Relaxed surfaces of ZrSeS (P-31m)

Miller indices refer to the conventional cell with roughly a = 12.9 Å, c = 6.1 Å. A slab's termination, or an adsorbate's site, needn't be the most stable one. Unless it was free, the lattice is the bulk crystal's, which may come from another functional.

A (3-1-21) slab (48 S, 48 Se and 48 Zr atoms), relaxed in r2SCAN+rVV10 with the first 65 atoms held:
144
Lattice="14.2992 0 0 -0.7859 17.6931 0 0 0 29.9724" pbc="T T F"
Zr 7.636 17.432 11.83
S 10.967 0.017 12.091
Se 8.333 5.935 12.075
S 10.613 8.865 12.06
S 8.031 14.91 12.148
Zr 3.818 6.341 12.409
Zr 10.968 6.341 12.409
Zr 10.575 15.188 12.409
Se 13.603 6.747 12.742
S 10.969 12.666 12.726
S 13.119 15.466 12.669
S 11.323 3.817 12.757
Zr 13.854 4.095 13.028
Zr 13.513 12.944 12.987
Se 14.219 1.447 13.225
S 1.758 13.253 13.209
S -0.431 10.42 13.336
Se 2.19 4.455 13.363
Zr 2.545 1.81 13.617
Zr 2.1 10.739 13.555
Se 2.409 8.092 13.846
Se 4.735 11.138 13.844
Se 5.172 2.266 13.897
S 2.154 16.992 13.922
Zr 4.698 17.302 14.144
Se 5.446 5.772 14.444
Se 7.773 8.818 14.442
Se 5.01 14.644 14.391
S 7.242 17.611 14.366
Zr 8.082 6.171 14.733
Zr 7.636 15.1 14.671
Se 7.992 12.455 14.925
S 10.613 6.49 14.952
S 8.424 3.657 15.079
Se 10.262 15.463 15.063
Zr 10.968 3.966 15.301
Zr 10.627 12.815 15.26
Se 10.878 10.163 15.546
S 13.158 13.093 15.531
S 11.362 1.444 15.619
S 13.512 4.244 15.562
Zr 13.906 1.722 15.879
Zr 6.364 10.569 15.879
Zr 13.513 10.569 15.879
S 2.151 2 16.14
S 13.868 8.045 16.228
Se 1.849 10.975 16.213
S 13.515 16.893 16.197
Zr 2.1 8.322 16.499
Zr 1.76 17.171 16.458
Se 2.465 5.674 16.696
S 4.304 17.481 16.68
Se 4.735 8.683 16.834
S 2.115 14.647 16.807
Zr 4.646 14.967 17.026
Zr 5.091 6.038 17.088
Se 4.955 12.32 17.317
Se 7.281 15.365 17.315
S 5.485 3.526 17.393
Se 7.717 6.493 17.368
Zr 8.029 3.836 17.615
S 10.574 4.146 17.837
Se 8.342 1.179 17.862
Se 7.992 10 17.915
Se 10.318 13.045 17.913
Se 2.439 0.624 7.433
Se -0.169 15.043 7.533
S 4.721 15.778 7.868
Zr 2.279 15.713 8.144
S 2.696 13.115 8.208
Se 10.936 2.147 8.419
Se 6.053 2.013 8.53
S 7.687 13.519 8.465
S 5.577 10.903 8.709
Zr 5.228 13.516 8.708
S 10.597 11.175 8.962
Zr 8.475 1.84 9.088
S 8.445 8.565 9.242
S 13.419 8.813 9.178
Zr 8.156 11.21 9.16
Zr 1.304 1.877 9.266
S 7.984 17.13 9.318
Zr 10.988 8.84 9.658
Se 10.825 14.971 9.674
Zr 10.515 17.587 9.676
Se 13.879 0.15 9.891
S 11.329 6.228 9.908
Zr 13.496 15.123 9.984
Se -0.096 3.94 10.132
Zr 13.926 6.658 10.176
Se 2.162 6.875 10.437
S -0.391 12.68 10.446
Zr 2.141 13.019 10.652
Se 1.789 15.726 10.65
Se 2.487 10.4 10.909
Se 3.04 1.438 11.004
Se 5.174 4.635 11
S 4.698 13.451 11.094
Zr 5.619 2.165 11.166
Zr 5.097 10.861 11.178
Se 5.453 8.259 11.379
S 8.226 2.288 11.458
S 5.141 17.214 11.607
Se 7.744 11.268 11.697
Zr 8.032 8.557 11.752
Zr 10.674 10.485 18.233
Zr 11.003 1.664 18.336
S 10.959 7.866 18.423
S 13.186 10.72 18.428
Se 13.666 1.891 18.579
Se 10.598 16.624 18.627
Zr 13.218 16.913 18.624
Zr 13.522 8.197 18.77
S 13.898 5.637 19.004
S 1.743 8.532 19.025
S 1.425 17.31 18.988
Zr 1.79 14.721 19.241
Zr 2.267 6.069 19.299
Zr 8.684 14.89 19.376
S 4.716 6.234 19.59
Se 13.538 14.58 19.649
Se 4.432 15.251 19.647
S 2.491 3.508 19.657
Zr 4.737 12.527 19.873
Zr 5.157 3.538 20.078
S 7.651 3.953 20.175
S 2.313 12.534 20.205
S 5.549 1.159 20.286
Zr 7.998 1.382 20.352
Zr 7.631 10.178 20.43
Se 7.375 12.907 20.617
Se 5.074 10.111 20.657
Se 10.522 1.929 20.8
Zr 10.524 7.903 20.833
Se 10.312 10.638 20.847
Se 7.68 16.523 20.965
S 8.108 7.934 21.236
S 13.077 8.273 21.277
Zr 13.413 5.714 21.399
Se 10.896 5.509 21.723
Se 1.761 6.448 21.939
Zr 2.196 3.942 22.013
Se 14.041 3.401 22.494
S 4.522 3.733 22.515

A (2-1-11) slab (36 S, 36 Se and 36 Zr atoms), relaxed in r2SCAN+rVV10 with the first 42 atoms held:
108
Lattice="14.2992 0 0 -3.3314 13.9058 0 0 0 28.2488" pbc="T T F"
Se 11.323 11.233 11.916
Se 8.286 13.629 11.916
S 8.777 2.104 12.003
S 5.878 4.431 11.974
S 2.94 6.749 11.974
S 0.001 9.026 12.003
Zr 11.308 2.359 12.295
Zr 8.422 4.635 12.295
Zr 5.484 6.953 12.295
Zr 2.545 9.271 12.295
Zr -0.34 11.547 12.295
S 10.967 4.88 12.587
S 8.028 7.157 12.617
S 5.09 9.475 12.617
S 2.191 11.802 12.587
Se 2.682 0.277 12.674
Se -0.356 2.673 12.674
Se 2.901 3.678 14.05
Se 5.787 1.304 14.079
Se -0.081 5.932 14.079
Se 8.342 10.576 14.072
S 11.362 8.322 14.211
S 5.446 12.988 14.211
Zr 1.273 1.614 14.503
Zr 8.422 1.614 14.503
Zr 5.536 3.944 14.464
Zr 2.545 6.303 14.464
Zr -0.393 8.567 14.503
Zr 10.968 10.83 14.543
Zr 7.977 13.189 14.543
S 8.067 4.145 14.796
S 2.151 8.811 14.796
Se 11.058 1.924 14.928
Se 5.172 6.557 14.935
Se -0.705 11.201 14.928
Se 10.612 13.455 14.957
Se 2.901 0.555 16.333
Se -0.136 2.95 16.333
S 11.323 5.331 16.419
S 8.424 7.658 16.39
S 5.485 9.976 16.39
S 2.547 12.253 16.419
Se 9.015 7.97 7.525
S 3.453 1.37 7.635
S 0.519 3.672 7.639
S 11.909 5.843 7.691
S 3.195 13.035 7.67
S -0.341 8.557 7.9
Se 7.91 12.972 7.951
S 5.502 4.078 8.112
S 2.597 6.336 8.126
Zr 3.032 3.95 8.215
Zr 11.503 8.383 8.197
Se 11.121 10.972 8.23
Zr 5.89 1.698 8.294
S 8.391 2.042 8.26
Zr 0.126 6.196 8.266
Zr 5.502 13.648 8.379
Se 0.357 0.478 9.528
Se 5.756 7.463 9.622
Se -0.046 12.002 9.635
Se 11.689 2.683 9.652
S 8.817 5.071 9.794
S 3.01 9.827 9.765
Zr 9.666 12.278 9.803
Zr 2.932 0.702 10.037
Zr -0.018 3.063 10.043
Zr 8.434 7.593 9.965
Zr 11.327 5.304 10.071
Zr 2.559 12.294 10.098
Zr 5.504 9.971 10.323
Se 8.058 10.233 10.531
S 5.477 0.964 10.572
S -0.394 5.583 10.579
Se 2.611 3.336 10.671
Se 11.05 7.939 10.682
Se 5.17 12.663 10.723
Zr 11.014 7.901 16.744
Zr 5.097 12.557 16.747
Zr 5.559 1.017 16.797
Zr -0.394 5.621 16.772
Zr 8.072 10.237 16.764
S 8.103 1.148 17.017
S -0.775 8.147 17.002
Se 5.237 3.57 17.11
Se 2.185 6.07 17.108
S 10.58 10.399 17.059
S 7.644 12.706 17.057
Zr 8.112 7.093 18.734
Zr 5.031 9.517 18.732
Zr 2.503 0.119 18.821
Zr 10.987 4.806 18.785
Zr 2.136 11.775 18.768
Se 10.913 13.845 18.836
Zr -0.368 2.488 18.858
Se 5.48 6.868 18.87
Se 2.521 9.23 19.044
Se 8.429 4.573 19.091
Zr 3.501 4.928 19.061
S 11.513 2.457 19.24
S 10.622 7.374 19.21
S -0.281 11.667 19.151
S 4.72 12.015 19.215
Se -0.655 5.213 19.336
Se 5.208 0.526 19.357
Se 7.669 9.694 19.391
Se 2.188 2.633 19.759
Se 2.641 6.046 20.942

A (21-30) slab (36 S, 36 Se and 36 Zr atoms), relaxed in r2SCAN+rVV10 with the first 54 atoms held:
108
Lattice="6.0331 0 0 0 34.3 0 0 0 30.5119" pbc="T T F"
Se 1.588 1.635 12.481
Zr 0 7.35 12.475
Se 4.445 13.065 12.468
S 1.418 18.756 12.465
Zr 3.017 24.5 12.475
S 4.615 30.244 12.484
Zr 0 3.697 13.119
S 4.615 9.37 13.201
S 1.418 15.114 13.21
Zr 0 20.759 13.194
Se 4.476 26.61 13.206
S 1.418 32.231 13.172
Zr 0 34.256 13.839
Se 4.445 5.712 13.894
S 1.418 11.439 13.917
Zr 0 17.15 13.889
Se 4.476 22.812 13.937
Se 1.588 28.577 13.887
Se 4.476 2.028 14.525
S 1.418 7.78 14.577
Zr 0 13.475 14.596
S 4.615 19.17 14.615
Zr 0 30.625 14.596
Se 1.557 24.922 14.668
Se 1.557 4.138 15.256
Zr 0 9.8 15.304
S 4.615 15.511 15.275
Se 1.588 21.238 15.299
Se 4.445 32.673 15.306
Zr 0 26.994 15.354
Se 1.557 0.34 15.987
Zr 0 6.191 15.998
S 4.615 11.836 15.983
S 1.418 17.58 15.992
S 4.615 29.019 16.02
Zr 0 23.253 16.074
Zr 3.017 2.45 16.718
S 4.615 8.194 16.728
Se 1.588 13.885 16.725
Zr 0 19.6 16.718
Se 4.445 25.315 16.711
S 1.418 31.006 16.709
Se 4.476 4.56 17.449
S 1.418 10.181 17.416
Zr 0 15.947 17.362
S 4.615 21.62 17.444
Zr 0 33.009 17.438
S 1.418 27.364 17.454
Se 1.588 6.527 18.13
Zr 0 12.206 18.082
Se 4.445 17.962 18.137
Zr 0 29.4 18.133
Se 4.476 0.762 18.18
S 1.418 23.689 18.161
Se 1.662 10.329 7.402
S 1.574 6.416 8.164
Se 4.481 14.045 8.687
S 1.239 2.769 8.781
Zr 3.107 11.914 8.801
Zr 0.665 8.469 9.022
Se 1.163 16.476 9.352
S 1.069 33.418 9.466
Se 4.756 10.245 9.664
Zr 0.447 4.869 9.759
S 0.874 29.779 10.053
S 4.941 6.917 10.231
Zr 0.187 1.204 10.363
Se 1.562 12.735 10.613
Zr 5.947 18.302 10.643
Zr 5.917 14.784 10.83
Se 4.687 20.452 10.878
S 4.748 3.326 10.983
Se 1.654 26.223 11.031
Zr 0.107 31.85 11.125
Se 1.789 8.988 11.252
S 4.637 33.914 11.745
S 4.512 16.724 11.805
Zr 0.162 28.191 11.775
S 1.582 5.321 11.879
Zr 6 11.042 11.913
Se 1.636 22.474 11.88
Zr 0.055 25.687 18.726
Zr 5.927 8.572 18.791
Se 4.604 14.22 18.752
S 1.483 20.077 18.807
S 4.51 31.411 18.799
Se 1.683 2.873 18.998
Zr 5.941 4.917 19.53
S 4.528 27.77 19.477
Se 1.548 33.414 19.542
Se 1.422 16.401 19.659
Zr 5.999 21.976 19.75
Se 5.182 10.7 20.018
Zr 0.071 18.485 19.979
Zr 5.945 1.197 20.239
S 4.6 24.164 20.23
S 1.316 29.82 20.287
S 5.057 6.986 20.453
Se 1.628 26.319 20.854
Zr 5.776 31.831 20.866
S 4.835 20.263 21.067
Se 5.009 3.324 21.318
Zr 5.753 28.23 21.543
S 1.309 22.62 21.782
S 5.052 33.926 21.888
Zr 0.107 24.673 22.033
Se 4.681 30.276 22.619
Se 4.999 26.512 23.398

A (21-31) slab (48 S, 48 Se and 48 Zr atoms), relaxed in r2SCAN+rVV10 with the first 91 atoms held:
144
Lattice="14.2992 0 0 0.7859 17.6931 0 0 0 32.2801" pbc="T T F"
Zr 11.361 2.505 11.808
Zr 4.604 11.352 11.808
Zr 11.754 11.352 11.808
Se 1.963 11.646 12.05
S 1.591 2.941 12.134
Se 4.617 17.653 12.147
Se 4.207 8.738 12.165
Zr 8.422 0.261 12.387
Zr 8.868 9.105 12.428
Se 13.013 0.555 12.635
S 1.348 6.427 12.64
Se 1.662 15.42 12.646
S 13.305 9.514 12.72
Zr 5.877 6.821 13.017
Zr 6.322 15.75 12.955
S 12.708 4.215 13.179
S 10.406 7.268 13.33
Se 13.049 13.172 13.302
S 10.76 16.116 13.299
Zr 2.938 4.619 13.544
S 9.77 1.97 13.758
S 10.202 10.815 13.789
Se 7.913 13.76 13.785
S 7.468 5.023 13.908
Zr 14.299 2.417 14.071
Zr 14.64 11.181 14.133
S 4.529 2.811 14.448
Se 5.001 11.511 14.442
S 7.657 17.418 14.367
Se 7.163 8.683 14.452
Zr 11.308 0.133 14.659
Zr 11.754 8.977 14.701
Se 1.669 0.5 14.923
Se 2.046 9.278 14.94
S 4.286 6.297 14.954
Se 4.699 15.285 15.038
Zr 8.815 6.733 15.279
Zr 2.059 15.579 15.279
Zr 9.208 15.579 15.279
Se 13.717 15.874 15.521
Se 1.286 4.187 15.618
S 13.345 7.169 15.605
Se 1.662 12.965 15.636
Zr 5.877 4.489 15.858
Zr 6.322 13.333 15.899
Se 12.63 1.954 16.117
Se 10.468 4.782 16.106
S 13.101 10.655 16.111
S 10.76 13.741 16.191
Zr 2.991 2.284 16.426
Zr 3.331 11.048 16.488
S 10.163 8.442 16.65
S 7.429 2.65 16.77
S 7.861 11.495 16.8
Se 10.503 17.399 16.773
Zr 0.393 8.847 17.015
S 7.224 6.198 17.229
Se 4.582 0.294 17.256
S 7.657 15.043 17.26
S 4.922 9.251 17.379
Zr 11.754 6.645 17.541
Zr 12.094 15.409 17.603
S 4.325 3.952 17.838
S 1.984 7.038 17.919
Se 4.617 12.911 17.923
Se 2.455 15.739 17.913
Zr 8.763 4.36 18.13
Zr 9.208 13.205 18.172
Se 13.423 4.728 18.394
S 1.741 10.524 18.424
Se 13.799 13.506 18.411
Se 1.368 1.819 18.508
Zr 5.877 2.114 18.75
Zr 13.027 2.114 18.75
Zr 6.27 10.96 18.75
Se 10.386 2.408 18.992
Se 13.04 8.415 19.089
S 10.799 11.396 19.076
Se 13.416 17.193 19.106
Zr 3.331 8.716 19.329
Zr 3.777 17.56 19.37
Se 10.084 6.182 19.587
Se 7.922 9.01 19.577
S 10.556 14.882 19.581
S 7.429 0.276 19.662
Zr 0.445 6.512 19.897
Zr 0.786 15.276 19.959
S 7.617 12.67 20.121
Se 7.172 3.933 20.244
S 4.883 6.878 20.24
S 5.315 15.723 20.271
Se 9.515 4.004 7.642
Se 6.648 1.479 8.046
S 4.596 16.895 8.759
Se 1.604 14.599 9.171
S 1.529 5.689 9.292
Zr 11.111 4.94 9.383
Zr 8.388 2.55 9.543
S 12.772 3.165 9.759
S 12.871 12.494 9.93
Zr 5.544 0.286 10.074
S 9.969 0.827 10.339
S 12.593 6.595 10.321
Se 10.318 9.813 10.368
Zr 3.405 15.76 10.574
Zr 2.884 6.844 10.865
S 7.886 16.266 10.926
Zr 14.224 4.901 11.078
Se 7.497 7.271 11.062
Zr 14.699 13.503 11.173
Se 9.546 4.405 11.281
Se 5.098 13.954 11.257
Se 4.545 5.015 11.399
S 6.84 2.078 11.537
Se 6.989 10.911 11.463
Zr 12.081 13.055 20.378
S 4.706 10.388 20.681
S 4.296 1.62 20.764
S 2.4 13.52 20.812
Se 1.95 4.648 21.068
Zr 9.088 10.762 21.15
S 13.849 11.322 21.122
Zr 8.691 2.053 21.162
S 1.755 8.308 21.293
Se 2.066 17.191 21.441
Zr 6.566 17.554 21.652
Se 13.049 6.169 21.911
Zr 6.31 8.518 21.866
S 13.536 14.768 21.933
Zr 3.301 6.571 22.013
Zr 10.497 6.073 22.105
Se 10.9 8.906 22.212
Zr 3.683 15.338 22.291
Se 8.045 6.716 22.525
Se 10.212 3.545 22.59
Se 10.66 12.616 22.612
Zr 0.819 13.084 22.77
S 7.573 0.895 22.979
Zr 12.424 10.8 22.98
Se 7.456 10.519 23.055
S 5.353 16.558 23.557
Se 4.68 7.727 23.784
S 2.437 14.275 24.125
S 14.067 11.638 24.526
